Relaxed structures: Im-3m Ta(110) on Pnma SrHfO3(001)

6 cells of Ta(110) on 1 of SrHfO3(001), with [1-1-1] along [100]; the film is strained by +1.3% and +1.0% in the plane and −1.2% along its normal. The learned potential PET-MAD placed the film on the substrate, for up to three pairs of terminations. DFT then relaxed up to 6 Å on each side of the interface, with the rest of the substrate held and the rest of the film rigid, and the same atoms of each slab alone.

The interface (Hf14O42Sr14Ta30), relaxed in r2SCAN+rVV10:
100
Lattice="5.779 0 0 0 8.1463 0 0 0 44.8" pbc="T T F"
O 1.903 0.051 7.276
O 1.902 4.026 7.276
O 5.577 6.112 7.806
Sr 3.018 6.114 7.981
Sr 3.037 2.041 8.138
O 5.605 2.039 8.225
Hf 0.235 4.12 8.237
Hf 0.235 8.103 8.236
O 4.115 4.258 9.393
O 4.116 7.964 9.393
O 1.126 4.311 9.965
O 1.126 7.907 9.963
O 2.74 2.038 10.666
Hf 2.921 0.008 11.038
Hf 2.921 4.067 11.039
Sr 0.147 2.038 11.097
Sr 5.608 6.111 11.084
O 2.985 6.111 11.428
O 4.516 0.291 12.327
O 4.516 3.782 12.327
O 1.627 0.291 12.691
O 1.627 3.782 12.691
O 0.079 6.11 13.556
Hf 0 0 13.949
Sr 3.031 2.037 13.919
Hf 0 4.073 13.949
Sr 2.748 6.11 13.979
O 5.7 2.037 14.342
O 4.152 4.364 15.208
O 4.152 7.855 15.208
O 1.263 4.364 15.572
O 1.263 7.855 15.572
O 2.81 2.037 16.437
Hf 2.889 0 16.83
Hf 2.889 4.073 16.83
Sr 5.638 6.11 16.8
Sr 0.141 2.037 16.86
O 2.969 6.11 17.223
O 4.516 0.291 18.088
O 4.516 3.782 18.088
O 1.627 0.291 18.452
O 1.627 3.782 18.452
O 0.079 6.11 19.318
Hf 0 0 19.711
Sr 3.031 2.037 19.681
Hf 0 4.073 19.711
Sr 2.748 6.11 19.741
O 5.7 2.037 20.103
O 4.152 4.364 20.969
O 4.152 7.855 20.969
O 1.269 4.341 21.333
O 1.254 7.868 21.346
O 2.794 2.03 22.179
Sr 5.626 6.079 22.491
Hf 2.886 0.015 22.588
Sr 0.162 2.037 22.618
Hf 2.909 4.051 22.605
O 2.98 6.112 22.896
O 4.582 3.739 23.791
O 4.489 0.333 23.897
O 1.616 0.3 24.261
O 1.652 3.784 24.256
O 0.109 6.124 24.927
Sr 2.749 6.156 25.324
Sr 3.051 2.059 25.483
Hf 5.776 4.149 25.497
Hf 5.753 8.106 25.481
O 5.681 2.038 25.996
O 3.934 4.353 26.319
O 4.002 7.784 26.646
Ta 0.22 2.042 28.105
Ta 4.023 4.644 28.248
Ta 4.951 7.399 28.408
Ta 1.968 7.506 28.369
Ta 1.1 4.768 28.508
Ta 3.045 2.055 28.735
Ta 1.144 0.653 30.641
Ta 4.055 0.64 30.718
Ta 2.107 3.419 30.742
Ta 5.011 3.363 30.669
Ta 0.164 6.094 30.709
Ta 3.037 6.127 30.659
Ta 0.182 2.034 32.971
Ta 3.072 2.034 32.971
Ta 1.146 4.75 32.971
Ta 4.035 4.75 32.971
Ta 2.109 7.465 32.971
Ta 4.998 7.465 32.971
Ta 1.15 0.679 35.312
Ta 4.04 0.679 35.312
Ta 2.113 3.395 35.312
Ta 5.003 3.395 35.312
Ta 0.187 6.11 35.312
Ta 3.076 6.11 35.312
Ta 0.192 2.039 37.488
Ta 3.082 2.039 37.488
Ta 1.155 4.754 37.488
Ta 4.045 4.754 37.488
Ta 2.119 7.47 37.488
Ta 5.008 7.47 37.488

The strained slab of Im-3m Ta(110) alone (Ta30), relaxed in r2SCAN+rVV10:
30
Lattice="5.779 0 0 0 8.1463 0 0 0 22.4" pbc="T T F"
Ta 0.216 2.017 6.702
Ta 3.106 2.018 6.702
Ta 1.179 4.733 6.702
Ta 4.069 4.733 6.702
Ta 2.143 7.449 6.702
Ta 5.032 7.448 6.702
Ta 1.18 0.66 8.899
Ta 4.069 0.66 8.899
Ta 2.143 3.375 8.899
Ta 5.032 3.375 8.899
Ta 0.216 6.091 8.899
Ta 3.106 6.091 8.899
Ta 0.216 2.018 11.201
Ta 3.106 2.018 11.201
Ta 1.18 4.733 11.201
Ta 4.069 4.733 11.201
Ta 2.143 7.449 11.201
Ta 5.032 7.449 11.201
Ta 1.184 0.663 13.542
Ta 4.074 0.663 13.542
Ta 2.147 3.378 13.542
Ta 5.037 3.378 13.542
Ta 0.221 6.093 13.542
Ta 3.11 6.093 13.542
Ta 0.226 2.022 15.719
Ta 3.116 2.022 15.719
Ta 1.189 4.738 15.719
Ta 4.079 4.738 15.719
Ta 2.153 7.453 15.719
Ta 5.042 7.453 15.719

The interface (Hf14O42Sr14Ta30), relaxed in r2SCAN+rVV10:
100
Lattice="5.779 0 0 0 8.1463 0 0 0 44.8" pbc="T T F"
O 3.834 0.053 7.278
O 1.865 3.99 7.389
O 0.08 6.12 7.977
Sr 2.809 6.144 8.207
Sr 2.91 2.06 8.307
Hf 5.471 8.093 8.311
Hf 0.217 4.112 8.393
O 5.69 2.034 8.47
O 4.085 4.314 9.496
O 1.469 7.964 9.699
O 4.405 7.778 9.893
O 1.128 4.251 10.119
O 2.846 2.035 10.84
Hf 2.866 0.001 11.212
Sr 0.105 2.029 11.207
Hf 2.93 4.072 11.2
Sr 5.72 6.144 11.222
O 2.874 6.103 11.603
O 4.516 0.291 12.481
O 4.516 3.782 12.481
O 1.627 0.291 12.845
O 1.627 3.782 12.845
O 0.079 6.11 13.711
Hf 0 0 14.103
Sr 3.031 2.037 14.073
Hf 0 4.073 14.103
Sr 2.748 6.11 14.133
O 5.7 2.037 14.496
O 4.152 4.364 15.362
O 4.152 7.855 15.362
O 1.263 4.364 15.726
O 1.263 7.855 15.726
O 2.81 2.037 16.591
Hf 2.889 0 16.984
Sr 0.141 2.037 17.014
Hf 2.889 4.073 16.984
Sr 5.638 6.11 16.954
O 2.969 6.11 17.377
O 4.516 0.291 18.243
O 4.516 3.782 18.243
O 1.627 0.291 18.606
O 1.627 3.782 18.606
O 0.079 6.11 19.472
Sr 3.031 2.037 19.835
Hf 0 0 19.865
Hf 0 4.073 19.865
Sr 2.748 6.11 19.895
O 5.7 2.037 20.258
O 4.152 4.364 21.123
O 4.152 7.855 21.123
O 1.268 4.365 21.455
O 1.262 7.857 21.493
O 2.725 2.023 22.41
Hf 2.878 4.083 22.723
Sr 5.664 6.083 22.715
Hf 2.901 8.126 22.747
Sr 0.103 2.022 22.806
O 3.047 6.108 23.022
O 4.452 3.688 24.001
O 4.448 0.35 24.146
O 1.555 4.011 24.335
O 1.616 0.075 24.398
O 5.452 6.097 25.131
Sr 2.89 2.095 25.376
Sr 2.877 6.067 25.489
Hf 5.699 4.132 25.659
Hf 0.051 8.104 25.705
O 0.251 2.075 25.95
O 3.905 3.928 26.784
O 1.2 6.908 27.128
Ta 0.566 2.246 28.166
Ta 1.286 5.098 28.418
Ta 3.34 2.373 28.503
Ta 4.321 5.061 28.467
Ta 5.363 7.678 28.528
Ta 2.549 7.859 28.469
Ta 5.295 3.648 30.641
Ta 1.438 1.002 30.675
Ta 4.314 0.97 30.704
Ta 2.388 3.678 30.685
Ta 0.475 6.373 30.736
Ta 3.354 6.408 30.738
Ta 0.453 2.309 32.983
Ta 3.343 2.309 32.983
Ta 1.416 5.024 32.983
Ta 4.306 5.024 32.983
Ta 2.38 7.74 32.983
Ta 5.269 7.74 32.983
Ta 1.421 0.954 35.324
Ta 4.31 0.954 35.324
Ta 2.384 3.669 35.324
Ta 5.273 3.669 35.324
Ta 0.458 6.385 35.324
Ta 3.347 6.385 35.324
Ta 0.463 2.313 37.5
Ta 3.353 2.313 37.5
Ta 1.426 5.029 37.5
Ta 4.316 5.029 37.5
Ta 2.389 7.744 37.5
Ta 5.279 7.744 37.5
